Relaxed surfaces of CrMnLiO4 (P4122)

Miller indices refer to the conventional cell with roughly a = 5.8 Å, c = 8.2 Å. A slab's termination, or an adsorbate's site, needn't be the most stable one. Unless it was free, the lattice is the bulk crystal's, which may come from another functional.

A (110) slab with OH added as an adsorbate (8 Cr, 1 H, 8 Li, 8 Mn and 33 O atoms, net moment 1 μB), relaxed in r2SCAN with the first 29 atoms held:
58
Lattice="8.142 0 0 0 8.1717 0 0 0 22.4346" pbc="T T F"
Li 5.666 4.659 6.462
O 4.172 0.829 6.782
O 1.839 3.187 6.797
O 8.111 4.867 6.804
O 5.859 7.235 6.77
Mn 6.036 0.975 6.891
O 6.197 2.918 6.941
Cr 0.104 3.065 7.018
Cr 1.912 5.1 7.016
O 3.925 5.283 6.963
Mn 4.055 7.222 7.043
O 7.97 1.166 7.055
O 2.127 7.07 7.067
Li 3.029 2.01 7.794
Li 7.144 6.218 7.861
O 8.075 2.915 8.876
Cr 6.088 3.024 8.936
Cr 4.036 5.076 8.946
O 2.055 5.264 8.888
O 3.904 7.071 8.864
Mn 1.967 7.171 8.943
O 1.882 0.883 9.016
Mn 8.087 1.015 8.96
O 6.234 1.084 8.966
O 0.083 7.28 9.007
O 4.128 3.122 9.066
O 6 5.015 9.052
Li 5.077 0.008 9.962
Li 1.006 4.076 9.963
O 1.941 7.239 10.846
O 0.066 0.953 10.861
O 5.945 3.207 10.9
O 4.151 4.987 10.931
Cr 2.028 1.043 10.989
Mn 4.015 3.078 10.988
Mn 6.036 5.09 10.977
O 7.985 5.19 11.04
O 6.144 6.993 11.028
Cr 8.125 7.174 10.977
O 4.017 1.171 11.05
O 2.146 3.016 11.095
Li 7.075 2.082 12.037
Li 3.018 6.112 12.134
Mn 0.02 5.005 12.847
O 6.232 5.175 12.85
Cr 4.217 1 12.909
O 2.145 1.149 12.935
O 3.937 2.904 12.862
Cr 6.011 7.144 12.898
O 0.124 3.22 13.001
O 8.015 6.966 12.969
O 5.962 0.897 13.105
Mn 1.992 3.064 13.091
O 1.809 4.941 13.123
O 4.109 7.391 13.118
Li 0.953 0.07 13.788
O 2.08 2.869 14.894
H 2.12 3.743 15.298

A (110) slab with OH added as an adsorbate (8 Cr, 1 H, 8 Li, 8 Mn and 33 O atoms, net moment 1 μB), relaxed in r2SCAN with the first 29 atoms held:
58
Lattice="8.142 0 0 0 8.1717 0 0 0 22.4346" pbc="T T F"
Li 5.666 4.659 6.462
O 4.172 0.829 6.782
O 1.839 3.187 6.797
O 8.111 4.867 6.804
O 5.859 7.235 6.77
Mn 6.036 0.975 6.891
O 6.197 2.918 6.941
Cr 0.104 3.065 7.018
Cr 1.912 5.1 7.016
O 3.925 5.283 6.963
Mn 4.055 7.222 7.043
O 7.97 1.166 7.055
O 2.127 7.07 7.067
Li 3.029 2.01 7.794
Li 7.144 6.218 7.861
O 8.075 2.915 8.876
Cr 6.088 3.024 8.936
Cr 4.036 5.076 8.946
O 2.055 5.264 8.888
O 3.904 7.071 8.864
Mn 1.967 7.171 8.943
O 1.882 0.883 9.016
Mn 8.087 1.015 8.96
O 6.234 1.084 8.966
O 0.083 7.28 9.007
O 4.128 3.122 9.066
O 6 5.015 9.052
Li 5.077 0.008 9.962
Li 1.006 4.076 9.963
O 1.934 7.233 10.844
O 0.063 0.955 10.872
Mn 4.018 3.092 10.944
O 5.938 3.204 10.905
O 4.14 4.988 10.921
Cr 2.021 1.033 10.992
O 4.009 1.183 11.045
O 2.158 2.985 10.971
Mn 6.03 5.111 10.992
Cr 8.1 7.165 10.978
O 7.966 5.164 11.059
O 6.144 6.992 11.121
Li 7.065 2.084 12.093
Li 2.99 6.092 12.095
Cr 4.207 1.087 12.888
O 3.91 2.926 12.86
Mn 8.129 5.017 12.881
O 6.189 5.141 12.863
O 8 6.947 12.913
O 2.169 1.137 13.015
Mn 1.957 3.094 13.014
O 4.173 7.327 12.985
O 0.094 3.217 13.141
O 1.783 4.962 13.15
Cr 5.933 7.083 13.133
O 5.896 0.876 13.204
Li 0.964 8.126 13.761
O 6.216 6.895 14.9
H 6.015 5.987 15.16

A (110) slab (8 Cr, 8 Li, 8 Mn and 32 O atoms), relaxed in r2SCAN with the first 29 atoms held:
56
Lattice="8.142 0 0 0 8.1717 0 0 0 22.4346" pbc="T T F"
Li 5.666 4.659 6.462
O 4.172 0.829 6.782
O 1.839 3.187 6.797
O 8.111 4.867 6.804
O 5.859 7.235 6.77
Mn 6.036 0.975 6.891
O 6.197 2.918 6.941
Cr 0.104 3.065 7.018
Cr 1.912 5.1 7.016
O 3.925 5.283 6.963
Mn 4.055 7.222 7.043
O 7.97 1.166 7.055
O 2.127 7.07 7.067
Li 3.029 2.01 7.794
Li 7.144 6.218 7.861
O 8.075 2.915 8.876
Cr 6.088 3.024 8.936
Cr 4.036 5.076 8.946
O 2.055 5.264 8.888
O 3.904 7.071 8.864
Mn 1.967 7.171 8.943
O 1.882 0.883 9.016
Mn 8.087 1.015 8.96
O 6.234 1.084 8.966
O 0.083 7.28 9.007
O 4.128 3.122 9.066
O 6 5.015 9.052
Li 5.077 0.008 9.962
Li 1.006 4.076 9.963
O 0.058 0.962 10.859
O 5.953 3.201 10.908
O 4.154 4.974 10.918
O 1.929 7.239 10.872
Cr 2.017 1.058 10.99
O 4.004 1.169 11.049
O 2.163 2.999 10.959
Mn 4.016 3.069 10.965
Mn 6.038 5.084 10.982
O 6.125 6.991 11.038
Cr 8.106 7.18 10.979
O 7.974 5.184 11.062
Li 7.101 2.075 12.127
Li 3.072 6.037 12.062
Cr 4.176 1.021 12.908
O 3.899 2.916 12.871
Mn 8.126 5.033 12.883
O 6.197 5.185 12.858
Cr 5.982 7.154 12.91
O 2.126 1.164 12.983
Mn 1.964 3.106 13.033
O 7.997 6.972 12.962
O 5.911 0.896 13.129
O 0.103 3.253 13.145
O 4.039 7.389 13.123
O 1.789 5.019 13.152
Li 1.606 7.592 13.461

A (110) slab (8 Cr, 8 Li, 8 Mn and 32 O atoms), relaxed in HSE06+D4 with the first 29 atoms held:
56
Lattice="8.142 0 0 0 8.1717 0 0 0 22.4346" pbc="T T F"
Li 5.666 4.659 6.462
O 4.172 0.829 6.782
O 1.839 3.187 6.797
O 8.111 4.867 6.804
O 5.859 7.235 6.77
Mn 6.036 0.975 6.891
O 6.197 2.918 6.941
Cr 0.104 3.065 7.018
Cr 1.912 5.1 7.016
O 3.925 5.283 6.963
Mn 4.055 7.222 7.043
O 7.97 1.166 7.055
O 2.127 7.07 7.067
Li 3.029 2.01 7.794
Li 7.144 6.218 7.861
O 8.075 2.915 8.876
Cr 6.088 3.024 8.936
Cr 4.036 5.076 8.946
O 2.055 5.264 8.888
O 3.904 7.071 8.864
Mn 1.967 7.171 8.943
O 1.882 0.883 9.016
Mn 8.087 1.015 8.96
O 6.234 1.084 8.966
O 0.083 7.28 9.007
O 4.128 3.122 9.066
O 6 5.015 9.052
Li 5.077 0.008 9.962
Li 1.006 4.076 9.963
O 0.057 0.95 10.836
O 1.919 7.239 10.847
O 2.182 2.993 10.924
Mn 4.015 3.067 10.945
O 5.945 3.207 10.899
O 4.166 4.965 10.908
Cr 2.014 1.055 10.965
O 4 1.18 11.029
Mn 6.037 5.075 10.962
O 7.965 5.171 11.047
O 6.125 6.972 11.017
Cr 8.098 7.171 10.962
Li 3.067 6.039 12.037
Li 7.095 2.077 12.096
O 3.892 2.91 12.842
Mn 8.124 5.027 12.846
O 6.204 5.183 12.826
Cr 4.174 1.021 12.87
O 7.99 6.957 12.938
Cr 5.982 7.151 12.883
O 2.131 1.166 12.957
Mn 1.96 3.105 13.006
O 5.894 0.897 13.072
O 0.099 3.257 13.093
O 1.773 5.013 13.107
O 4.041 7.405 13.075
Li 1.558 7.627 13.419

A (110) slab with OH added as an adsorbate (8 Cr, 1 H, 8 Li, 8 Mn and 33 O atoms, net moment 1 μB), relaxed in HSE06+D4 with the first 29 atoms held:
58
Lattice="8.142 0 0 0 8.1717 0 0 0 22.4346" pbc="T T F"
Li 5.666 4.659 6.462
O 4.172 0.829 6.782
O 1.839 3.187 6.797
O 8.111 4.867 6.804
O 5.859 7.235 6.77
Mn 6.036 0.975 6.891
O 6.197 2.918 6.941
Cr 0.104 3.065 7.018
Cr 1.912 5.1 7.016
O 3.925 5.283 6.963
Mn 4.055 7.222 7.043
O 7.97 1.166 7.055
O 2.127 7.07 7.067
Li 3.029 2.01 7.794
Li 7.144 6.218 7.861
O 8.075 2.915 8.876
Cr 6.088 3.024 8.936
Cr 4.036 5.076 8.946
O 2.055 5.264 8.888
O 3.904 7.071 8.864
Mn 1.967 7.171 8.943
O 1.882 0.883 9.016
Mn 8.087 1.015 8.96
O 6.234 1.084 8.966
O 0.083 7.28 9.007
O 4.128 3.122 9.066
O 6 5.015 9.052
Li 5.077 0.008 9.962
Li 1.006 4.076 9.963
O 1.921 7.237 10.826
O 0.062 0.949 10.853
O 2.176 2.978 10.931
Mn 4.013 3.095 10.924
O 5.931 3.207 10.895
O 4.152 4.975 10.906
Cr 2.013 1.035 10.967
O 4.004 1.191 11.023
Mn 6.032 5.1 10.972
O 7.958 5.154 11.05
Cr 8.088 7.16 10.968
O 6.142 6.972 11.098
Li 2.998 6.076 12.049
Li 7.061 2.092 12.086
Cr 4.188 1.087 12.832
O 3.908 2.928 12.822
Mn 8.126 5.015 12.848
O 6.193 5.134 12.828
O 7.993 6.934 12.897
O 4.179 7.308 12.922
O 2.197 1.133 13.009
Mn 1.961 3.101 13.007
O 0.099 3.228 13.099
O 1.769 4.973 13.104
Cr 5.914 7.066 13.097
O 5.842 0.855 13.193
Li 1.098 7.998 13.68
O 6.165 6.858 14.853
H 5.913 5.967 15.116

A (110) slab with OH added as an adsorbate (8 Cr, 1 H, 8 Li, 8 Mn and 33 O atoms, net moment 1 μB), relaxed in HSE06+D4 with the first 29 atoms held:
58
Lattice="8.142 0 0 0 8.1717 0 0 0 22.4346" pbc="T T F"
Li 5.666 4.659 6.462
O 4.172 0.829 6.782
O 1.839 3.187 6.797
O 8.111 4.867 6.804
O 5.859 7.235 6.77
Mn 6.036 0.975 6.891
O 6.197 2.918 6.941
Cr 0.104 3.065 7.018
Cr 1.912 5.1 7.016
O 3.925 5.283 6.963
Mn 4.055 7.222 7.043
O 7.97 1.166 7.055
O 2.127 7.07 7.067
Li 3.029 2.01 7.794
Li 7.144 6.218 7.861
O 8.075 2.915 8.876
Cr 6.088 3.024 8.936
Cr 4.036 5.076 8.946
O 2.055 5.264 8.888
O 3.904 7.071 8.864
Mn 1.967 7.171 8.943
O 1.882 0.883 9.016
Mn 8.087 1.015 8.96
O 6.234 1.084 8.966
O 0.083 7.28 9.007
O 4.128 3.122 9.066
O 6 5.015 9.052
Li 5.077 0.008 9.962
Li 1.006 4.076 9.963
O 0.064 0.945 10.839
O 1.93 7.242 10.825
O 5.94 3.211 10.893
O 4.168 4.975 10.918
Cr 2.022 1.044 10.967
O 4.01 1.181 11.029
Mn 4.024 3.075 10.968
Mn 6.039 5.083 10.958
O 7.974 5.179 11.021
O 6.141 6.973 11.012
Cr 8.114 7.168 10.961
O 2.165 3.012 11.066
Li 7.075 2.079 12.023
Li 3.026 6.108 12.09
O 3.933 2.904 12.829
Mn 0.017 4.999 12.81
O 6.238 5.173 12.817
Cr 4.204 0.998 12.872
O 2.149 1.163 12.911
O 8.006 6.954 12.944
Cr 6.008 7.142 12.879
Mn 2 3.075 13.048
O 0.137 3.228 12.955
O 5.932 0.899 13.058
O 1.8 4.946 13.059
O 4.096 7.404 13.071
Li 1.039 8.151 13.706
O 2.095 2.92 14.844
H 2.209 3.797 15.217
